Relaxed surfaces of Se5Nb22S6 (C2/m)

Miller indices refer to the conventional cell with roughly a = 37.1 Å, b = 3.4 Å, c = 9.5 Å, beta = 97.4°. A slab's termination, or an adsorbate's site, needn't be the most stable one. Unless it was free, the lattice is the bulk crystal's, which may come from another functional.

A (001) slab (88 Nb, 24 S and 20 Se atoms), relaxed in r2SCAN+rVV10:
132
Lattice="6.7206 0 0 1.6802 18.6683 0 0 0 33.5125" pbc="T T F"
Se 1.68 18.539 7.79
S 1.681 15.272 8.095
S 5.041 15.411 8.099
S 1.681 12.034 8.333
S 5.04 12.055 8.324
Se 1.68 8.681 8.462
Se 5.041 8.683 8.46
Se 1.679 5.283 8.888
Se 5.043 5.285 8.888
Nb 3.381 17.036 8.995
Nb 6.7 17.034 8.996
Nb 3.373 13.77 9.166
Nb 6.709 13.77 9.165
S 1.709 2.002 9.531
S 5.013 2.003 9.531
Nb 3.364 10.507 9.465
Nb 6.718 10.509 9.464
Nb 3.361 7.115 9.84
Nb 6.72 7.117 9.843
Nb 3.361 3.722 10.28
Nb 6.721 3.706 10.272
Nb 3.361 0.361 10.469
Nb 6.721 0.388 10.464
Nb 1.681 15.68 10.729
Nb 5.041 15.648 10.763
Nb 1.681 12.317 10.995
Nb 5.041 12.295 11.003
Nb 1.682 8.94 11.291
Nb 5.041 8.932 11.292
Nb 1.68 5.549 11.708
Nb 5.042 5.548 11.709
Nb 1.68 2.179 12.133
Nb 5.041 2.18 12.133
Nb 3.363 17.53 12.16
Nb 6.719 17.529 12.16
Nb 3.362 14.128 12.374
Nb 6.721 14.128 12.374
Nb 3.362 10.74 12.64
Nb 6.721 10.74 12.641
Nb 3.361 7.385 12.986
Nb 6.721 7.385 12.985
Nb 6.721 4.031 13.449
Nb 3.361 4.037 13.455
Nb 3.36 0.669 13.885
Nb 6.721 0.671 13.887
Nb 1.68 15.988 13.93
Nb 5.041 15.988 13.94
Nb 1.68 12.606 14.156
Nb 5.041 12.608 14.157
Nb 1.679 9.195 14.495
Nb 5.041 9.196 14.501
S 3.358 17.659 14.757
S 6.722 17.659 14.756
Nb 1.681 5.893 14.944
Nb 5.039 5.892 14.946
Se 3.359 14.363 15.198
Se 6.723 14.364 15.199
Nb 1.681 2.678 15.38
Nb 5.038 2.678 15.379
Se 3.36 11.026 15.443
Se 6.721 11.028 15.444
S 3.36 7.679 15.611
S 6.721 7.68 15.612
S 3.359 4.4 16.079
S 6.72 4.398 16.073
Se 3.36 1.033 16.752
Se 6.721 1.037 16.761
S 1.681 16.339 17.433
S 5.041 16.341 17.44
S 1.68 13.06 17.902
S 5.04 13.059 17.901
Se 1.68 9.713 18.07
Se 5.04 9.711 18.069
Nb 3.36 18.061 18.132
Nb 6.723 18.061 18.133
Se 1.682 6.376 18.314
Se 5.038 6.375 18.313
Nb 3.36 14.846 18.568
Nb 6.722 14.847 18.567
S 1.682 3.08 18.756
S 5.039 3.08 18.756
Nb 3.361 11.544 19.017
Nb 6.721 11.543 19.011
Nb 3.361 8.133 19.356
Nb 6.72 8.131 19.355
Nb 3.36 1.4 19.625
Nb 6.721 1.402 19.627
Nb 3.36 4.751 19.582
Nb 6.72 4.751 19.573
Nb 1.679 16.702 20.058
Nb 5.04 16.708 20.064
Nb 1.679 13.354 20.527
Nb 5.04 13.354 20.527
Nb 1.679 9.999 20.872
Nb 5.04 9.999 20.871
Nb 1.678 6.611 21.139
Nb 5.04 6.611 21.138
Nb 1.678 3.209 21.352
Nb 5.042 3.21 21.352
Nb 3.36 18.56 21.38
Nb 6.72 18.559 21.379
Nb 3.36 15.19 21.805
Nb 6.719 15.191 21.804
Nb 3.359 11.799 22.222
Nb 6.72 11.807 22.22
Nb 3.36 8.422 22.518
Nb 6.72 8.444 22.51
Nb 6.72 5.091 22.749
Nb 3.359 5.059 22.783
Nb 3.36 1.682 23.048
Nb 6.72 1.71 23.043
Nb 1.68 17.017 23.233
Nb 5.04 17.033 23.24
Nb 1.679 13.624 23.672
Nb 5.041 13.622 23.669
S 1.651 0.069 23.982
S 5.068 0.068 23.982
Nb 1.676 10.232 24.048
Nb 5.043 10.23 24.049
Nb 1.667 6.969 24.347
Nb 5.052 6.969 24.347
Nb 1.659 3.703 24.518
Nb 5.061 3.705 24.516
Se 3.362 15.456 24.625
Se 6.718 15.454 24.624
Se 3.36 12.058 25.051
Se 6.72 12.056 25.053
S 3.36 8.705 25.18
S 6.721 8.684 25.188
S 6.72 5.328 25.413
S 3.36 5.467 25.418
Se 3.361 2.2 25.723

A (11 1 0) slab (110 Nb, 30 S and 25 Se atoms), relaxed in r2SCAN+rVV10:
165
Lattice="9.4233 0 0 -2.0511 26.1891 0 0 0 24.4438" pbc="T T F"
Se 0.426 2.401 6.929
Se 0.41 7.156 6.902
Se 6.913 0.103 7.012
Se 4.9 21.495 6.97
S 6.774 9.648 7.096
S 0.602 11.811 7.06
S 4.716 16.823 7.08
S 6.788 4.892 7.188
S -1.485 19.117 7.199
S -1.484 23.829 7.181
Se 7.56 14.354 7.284
Nb 1.279 0.01 7.61
Nb 4.353 0.094 7.604
Nb 2.972 2.419 7.581
Nb 1.32 4.796 7.562
Nb 4.335 4.872 7.6
Nb 2.979 7.193 7.578
Nb 6.116 7.286 7.621
Nb 1.299 9.51 7.602
Nb 4.337 9.596 7.638
Nb 2.306 16.674 7.625
Nb 0.971 19.131 7.618
Nb 4.027 19.117 7.623
Nb 2.323 21.48 7.59
Nb 0.959 23.844 7.608
Nb 3.973 23.878 7.615
Nb 6.063 2.517 7.673
Nb 2.96 12.011 7.658
Nb 0.881 14.263 7.7
Nb 4.279 14.44 7.733
Nb -0.767 16.774 7.73
Nb -0.814 21.463 7.677
Nb 6.066 11.912 7.817
Nb 1.188 2.437 9.732
Se -0.036 4.785 9.743
Nb 1.129 7.174 9.705
S 0.175 9.48 9.737
Nb 6.193 9.592 9.673
Nb 4.135 21.476 9.744
Se -0.002 0.074 9.822
Nb 6.226 0.105 9.796
S 7.125 2.479 9.839
Nb 6.264 4.875 9.81
S 7.191 7.224 9.785
Nb 0.94 11.89 9.793
Nb 4.163 16.71 9.792
Nb -0.948 19.087 9.834
Se 5.354 19.097 9.824
Nb -0.913 23.837 9.805
Se 5.285 23.864 9.801
Nb 2.874 0.052 9.865
Nb 4.465 2.472 9.874
Nb 2.876 4.839 9.861
Nb 4.466 7.23 9.877
Nb 2.813 9.591 9.905
Se 7.631 11.925 9.895
Nb -0.839 14.345 9.869
Nb 2.473 14.303 9.886
Nb 0.856 16.722 9.906
S 7.618 16.706 9.92
Nb 2.438 19.102 9.881
Nb 0.845 21.479 9.889
S 7.612 21.474 9.877
Nb 2.432 23.882 9.88
Nb 4.402 11.961 9.988
S 5.111 14.383 9.97
Nb 1.209 4.843 12.135
S 0.238 7.146 12.055
Nb 6.164 7.161 12.079
Nb 1.245 0.065 12.223
Nb 4.427 0.078 12.208
S 7.027 0.09 12.193
Se 0.124 2.439 12.188
Nb 2.916 2.455 12.201
Nb 6.175 2.478 12.184
S 7.06 4.833 12.19
Nb 4.423 4.858 12.232
Nb 2.852 7.249 12.208
Nb 0.893 9.553 12.157
Se 7.372 9.59 12.222
Nb 2.469 11.93 12.236
Nb 0.898 14.321 12.212
Nb 2.405 16.724 12.243
Nb 0.894 19.101 12.236
Nb 4.076 19.114 12.221
Nb -0.829 21.448 12.228
Nb 2.402 21.503 12.225
Se 5.175 21.491 12.186
Nb 0.868 23.865 12.218
Nb 4.099 23.92 12.215
Nb 4.428 9.626 12.287
Nb 4.112 14.336 12.309
S 7.684 14.346 12.254
Nb -0.854 16.701 12.259
Se 5.197 16.74 12.256
S 7.718 19.089 12.251
Se 7.519 23.877 12.258
Nb -0.843 12.018 12.364
S 5.083 12.033 12.389
Nb 4.466 2.457 14.537
S 7.127 2.473 14.524
S 0.21 4.796 14.474
Nb 0.92 7.219 14.456
Se 7.114 7.254 14.549
Nb 2.508 9.588 14.539
Nb 2.883 0.077 14.563
Nb 6.27 0.092 14.609
Se 9.39 0.082 14.619
Nb 6.161 4.834 14.575
Nb 2.848 4.876 14.558
Nb 0.855 11.949 14.567
Nb -0.943 14.305 14.634
Nb 2.445 14.34 14.583
Nb 0.856 16.707 14.57
S 7.62 16.7 14.605
Nb -0.905 19.074 14.648
Nb 2.447 19.127 14.579
Se 5.323 19.105 14.621
Nb 0.838 21.486 14.564
Nb 4.183 21.531 14.639
Se 7.409 21.505 14.643
Nb 2.425 23.889 14.555
S 5.081 23.895 14.567
Nb 1.158 2.469 14.652
Nb 4.381 7.289 14.651
S 5.146 9.7 14.706
Nb 4.192 12.005 14.738
S 7.554 11.955 14.659
Se 5.357 14.394 14.701
Nb 4.133 16.742 14.712
Nb -0.865 23.892 14.7
Nb 8.551 9.587 14.771
Nb 8.679 7.267 16.627
Nb 6.088 2.405 16.713
Nb 1.042 4.739 16.711
Nb 4.44 4.916 16.743
Nb 4.35 0.049 16.825
Nb 1.294 0.062 16.821
Nb 3.015 2.505 16.819
Nb 2.361 7.168 16.786
Nb 0.984 9.583 16.806
Nb 4.022 9.669 16.842
Nb -0.795 11.893 16.823
Nb 0.986 14.308 16.844
Nb -0.741 16.662 16.771
Nb 0.968 19.085 16.84
Nb 4.042 19.169 16.834
Nb -0.703 21.49 16.829
Nb 2.311 21.524 16.836
Nb 4.084 23.906 16.767
Nb 2.342 11.986 16.865
Nb 4.001 14.383 16.882
Nb 2.349 16.76 16.863
Nb 0.947 23.888 16.854
S 6.806 0.062 17.245
Se 7.185 4.826 17.159
S 7.97 9.531 17.348
S 7.957 14.287 17.256
S 4.754 21.54 17.263
S 0.605 2.356 17.364
S 4.719 7.368 17.384
Se 7.831 19.076 17.432
Se 4.911 12.023 17.542
Se 4.895 16.778 17.515
Se -1.63 23.873 17.474

A (001) slab (44 Nb, 12 S and 10 Se atoms), relaxed in r2SCAN+rVV10 with the first 33 atoms held:
66
Lattice="3.3603 0 0 1.6802 18.6683 0 0 0 32.8655" pbc="T T F"
Nb 1.68 5.549 11.798
Nb 1.68 2.163 12.085
Nb 3.36 17.541 12.061
Nb 3.36 14.154 12.348
Nb 3.36 10.759 12.728
Nb 3.36 7.386 13.103
Nb 3.36 4.024 13.482
Nb 3.36 0.668 13.819
Nb 1.68 16 13.864
Nb 1.68 12.624 14.187
Nb 1.68 9.204 14.606
S 3.36 17.676 14.67
Nb 1.68 5.901 15.033
Se 3.36 14.414 15.168
Nb 1.68 2.671 15.344
Se 3.36 11.066 15.5
S 3.36 7.678 15.717
S 3.36 4.372 16.109
Se 3.36 1.035 16.756
S 1.68 16.367 17.403
S 1.68 13.061 17.796
Se 1.68 9.673 18.012
Nb 3.36 18.068 18.169
Se 1.68 6.325 18.344
Nb 3.36 14.838 18.479
S 1.68 3.063 18.842
Nb 3.36 11.535 18.907
Nb 3.36 8.115 19.326
Nb 3.36 4.739 19.649
Nb 3.36 1.402 19.694
Nb 1.68 16.715 20.031
Nb 1.68 13.353 20.41
Nb 1.68 9.98 20.784
Se 1.68 18.59 7.707
S 1.68 15.247 8.047
S 1.68 12.004 8.372
Se 1.68 8.677 8.561
Nb 3.36 16.998 8.814
Se 1.68 5.329 8.961
Nb 3.36 13.748 9.175
S 1.68 2.075 9.499
Nb 3.36 10.504 9.546
Nb 3.36 7.13 9.952
Nb 3.36 0.389 10.348
Nb 3.36 3.734 10.306
Nb 1.68 15.658 10.694
Nb 1.68 12.298 11.041
Nb 1.68 8.942 11.4
Nb 1.68 6.607 21.17
Nb 1.68 3.213 21.386
Nb 3.36 18.561 21.436
Nb 3.36 15.196 21.743
Nb 3.36 11.789 22.121
Nb 3.36 8.409 22.501
Nb 3.36 5.055 22.813
Nb 3.36 1.705 23.034
Nb 1.68 17.08 23.244
Nb 1.68 13.635 23.571
Nb 1.68 10.181 23.979
S 1.68 0.158 24.093
Nb 1.68 3.654 24.437
Nb 1.68 6.906 24.406
Se 3.36 15.463 24.556
Se 3.36 12.042 24.931
S 3.36 8.643 25.164
S 3.36 5.268 25.47

A (11-2) slab (88 Nb, 24 S and 20 Se atoms), relaxed in r2SCAN+rVV10:
132
Lattice="11.5743 0 0 -2.6455 18.5561 0 0 0 25.4678" pbc="T T F"
Se 4.786 4.991 7.267
Se 4.505 8.53 7.513
Nb 2.378 10.119 7.609
Nb 2.386 13.552 7.594
S 4.208 15.361 7.632
Nb 2.584 6.604 7.724
S 4.259 11.875 7.669
Nb 2.22 16.917 7.692
Nb 2.614 3.443 7.798
Nb 2.444 0.071 7.863
S 4.476 1.418 7.909
Nb 0.242 11.828 8.01
Nb 0.18 15.215 7.979
Nb 0.283 8.415 8.115
Nb 0.307 1.74 8.228
Nb 0.28 5.056 8.151
Se -1.799 13.475 8.43
Se 9.84 10.085 8.478
Se 9.814 0.05 8.649
S -1.623 16.806 8.557
S 10.035 3.44 8.703
S 10.038 6.729 8.706
Nb 4.784 6.632 9.379
Nb 4.802 3.448 9.478
Nb 4.846 10.289 9.528
Nb 4.793 13.582 9.502
Nb 4.857 16.876 9.478
Nb 2.667 15.23 9.842
Nb 2.653 18.487 9.842
Nb 2.753 8.499 9.872
Nb 2.688 11.871 9.852
Nb 2.781 1.651 10.059
Nb 2.693 5.069 10.063
Nb 0.45 13.552 10.205
Nb 0.404 16.917 10.235
Nb 0.543 6.784 10.349
Nb 0.48 10.149 10.27
Nb 0.528 3.378 10.38
Nb -2.166 18.544 10.402
Nb 9.657 11.831 10.541
Nb -1.949 15.212 10.518
Nb 9.66 1.807 10.646
Nb 9.702 8.418 10.617
Nb 9.72 5.083 10.658
Se 7.72 10.145 11.119
Se 7.673 13.504 11.061
Se 7.72 0.114 11.349
S 4.918 15.264 11.306
S 7.869 16.796 11.276
S 7.942 3.478 11.35
S 7.963 6.782 11.366
Se 5.056 8.444 11.385
S 4.874 11.914 11.366
S 4.947 1.865 11.469
Se 5.113 5.124 11.464
Nb 3.143 13.584 12.227
Nb 3.15 16.812 12.206
Nb 3.186 3.461 12.329
Nb 3.178 6.811 12.307
Nb 3.165 10.218 12.255
Nb 3.366 0.101 12.49
Nb 0.685 11.871 12.479
Nb 0.69 15.255 12.477
Nb 0.758 5.123 12.644
Nb 0.762 8.513 12.563
Nb 0.779 1.721 12.65
Nb -1.584 13.564 12.823
Nb -1.605 16.965 12.818
Nb 9.986 10.174 12.905
Nb 10.026 0.029 12.978
Nb 10.058 3.432 12.991
Nb 10.063 6.816 12.989
Nb 7.561 15.225 13.139
Nb 7.604 5.103 13.241
Nb 7.583 8.468 13.213
Nb 7.569 11.875 13.161
Nb 7.597 1.875 13.262
Se 5.634 13.563 14.004
S 5.801 16.821 13.999
Se 5.673 0.016 14.119
S 5.873 6.773 14.102
Se 5.692 10.243 14.082
S 2.784 11.905 14.102
S 2.806 15.209 14.117
S 2.879 1.891 14.192
S 5.829 3.423 14.161
Se 3.027 8.541 14.348
Se 3.074 5.183 14.406
Nb 1.028 13.604 14.81
Nb 1.087 16.879 14.822
Nb 1.09 6.855 14.927
Nb 1.046 10.268 14.85
Nb 1.122 3.474 14.95
Nb 1.339 0.142 15.066
Nb -1.37 11.902 15.119
Nb -1.355 15.309 15.087
Nb 10.343 1.77 15.232
Nb 10.267 8.537 15.198
Nb 10.297 5.135 15.263
Nb 8.054 13.617 15.404
Nb 7.966 17.035 15.409
Nb 8.095 0.199 15.626
Nb 8.08 3.456 15.626
Nb 8.059 6.816 15.616
Nb 7.995 10.187 15.596
Nb 5.902 8.398 15.94
Nb 5.89 1.81 15.99
Nb 5.954 5.105 15.966
Nb 5.946 15.238 15.989
Nb 5.964 12.055 16.088
Se 3.579 0.08 16.819
S 0.709 11.957 16.762
S 0.712 15.246 16.765
S 0.796 1.88 16.91
Se 0.972 5.211 17.038
Se 0.907 8.601 16.99
Nb -1.134 16.947 17.24
Nb -1.107 13.631 17.317
Nb -1.11 10.272 17.353
Nb 10.567 3.472 17.488
Nb 10.506 6.858 17.458
Nb 10.948 0.06 17.604
S 6.271 17.269 17.558
Nb 8.163 12.082 17.744
Nb 8.133 15.243 17.67
Nb 8.528 1.769 17.776
S 6.54 3.325 17.836
S 6.488 6.811 17.798
Nb 8.362 5.134 17.874
Nb 8.369 8.567 17.859
Se 6.243 10.157 17.955
Se 5.962 13.696 18.201

A (20-1) slab (44 Nb, 12 S and 10 Se atoms), relaxed in r2SCAN+rVV10:
66
Lattice="3.3603 0 0 1.6802 19.9661 0 0 0 35.4649" pbc="T T F"
S 1.68 3.896 7.756
Se 1.68 7.305 8.376
Nb 3.36 5.292 8.902
Se 1.68 10.544 9.558
Nb 1.679 3.123 10.094
Nb 3.36 8.505 10.058
Nb 1.679 6.339 11.038
S 1.68 13.597 10.981
Nb 3.359 1.25 11.093
Nb 3.36 11.696 11.289
Nb 3.359 4.246 11.991
Nb 1.68 9.516 12.207
S 1.68 16.627 12.257
Nb 3.36 14.752 12.511
Nb 1.679 1.939 13.046
Nb 3.36 7.392 13.035
Nb 1.68 12.634 13.484
Se 1.68 19.791 13.467
Nb 3.361 17.707 13.83
Nb 1.68 5.109 14.096
Nb 3.36 10.507 14.248
S 3.359 3.288 14.452
Nb 1.68 15.738 14.789
Nb 1.68 8.267 15.193
S 3.36 6.427 15.506
Nb 3.36 13.643 15.536
Nb 1.68 18.885 16.13
S 1.68 0.804 16.189
Nb 1.68 11.448 16.43
Se 3.36 9.469 16.876
Nb 3.36 16.776 16.914
Se 1.68 3.934 17.323
Nb 3.36 1.899 17.695
Nb 1.68 14.588 17.77
Se 3.36 12.553 18.142
Se 1.68 7.018 18.589
Nb 3.36 19.676 18.551
Nb 3.36 5.039 19.035
S 3.36 15.682 19.276
Nb 1.68 17.568 19.335
Nb 1.68 2.843 19.929
S 1.681 10.06 19.959
Nb 3.36 8.22 20.272
Nb 3.36 0.748 20.676
S 1.681 13.198 21.013
Nb 1.68 5.98 21.217
Nb 3.361 11.378 21.369
Nb 3.36 18.746 21.635
Nb 3.36 3.853 21.981
Se 1.68 16.662 21.998
Nb 1.681 9.095 22.43
Nb 3.362 14.547 22.419
Nb 1.68 1.735 22.954
S 1.68 19.825 23.208
Nb 3.361 6.971 23.258
Nb 1.681 12.241 23.474
Nb 1.68 4.791 24.176
Nb 3.361 10.148 24.427
Nb 1.681 15.237 24.372
S 3.36 2.89 24.484
Nb 1.68 7.982 25.407
Nb 3.362 13.363 25.371
Se 3.361 5.943 25.907
Nb 1.68 11.195 26.563
Se 3.361 9.182 27.089
S 3.36 12.59 27.709

A (100) slab (44 Nb, 12 S and 10 Se atoms), relaxed in r2SCAN+rVV10:
66
Lattice="6.7206 0 0 0 9.4233 0 0 0 33.4196" pbc="T T F"
Se 3.326 5.719 7.24
Nb 3.414 8.236 7.741
Nb 0.009 8.068 7.812
S 1.672 2.75 9.022
S 5.061 2.764 9.029
Nb 1.626 6.485 9.09
Nb 5.054 6.482 9.08
Nb 1.664 0.265 9.225
Nb 5.101 0.274 9.237
Nb 0.004 2.047 10.715
Nb 3.364 2.068 10.698
S 6.71 5.516 10.726
S 3.351 5.52 10.802
Nb 3.365 8.149 10.848
Nb 0.004 8.152 10.889
Nb 1.656 6.437 12.432
Nb 5.041 6.437 12.43
Nb 1.69 0.315 12.495
Nb 5.038 0.314 12.497
Se 1.684 3.128 12.461
Se 5.045 3.13 12.465
Nb 0.003 1.974 14.157
Nb 3.364 1.988 14.154
S 3.355 5.588 14.156
S 6.716 5.585 14.15
Nb 3.359 8.217 14.168
Nb 6.72 8.218 14.184
Nb 1.673 6.541 15.775
Nb 5.038 6.541 15.772
Nb 1.684 0.331 15.88
Nb 5.041 0.33 15.876
Se 1.683 3.112 15.865
Se 5.044 3.113 15.864
Nb 0 8.261 17.543
Nb 3.357 8.26 17.54
Nb 0.003 2.05 17.648
Nb 3.368 2.05 17.645
Se 3.357 5.479 17.555
Se 6.717 5.479 17.555
Nb 5.041 0.373 19.236
Nb 1.681 0.374 19.251
S 1.685 3.003 19.264
S 5.045 3.006 19.269
Nb 1.676 6.603 19.265
Nb 5.037 6.617 19.263
Nb 0.002 8.277 20.923
Nb 3.35 8.276 20.925
Nb 0 2.154 20.99
Nb 3.384 2.154 20.988
Se 3.356 5.463 20.958
Se 6.716 5.461 20.955
Nb 5.036 0.439 22.531
Nb 1.675 0.442 22.572
S 1.69 3.071 22.618
S 5.051 3.075 22.694
Nb 1.676 6.523 22.721
Nb 5.036 6.544 22.705
Nb 3.376 8.326 24.195
Nb 6.66 8.317 24.183
Nb 3.415 2.106 24.329
Nb 6.708 2.109 24.34
S 3.368 5.841 24.398
S 6.7 5.827 24.39
Nb 5.031 0.523 25.608
Nb 1.627 0.355 25.679
Se 1.715 2.872 26.18
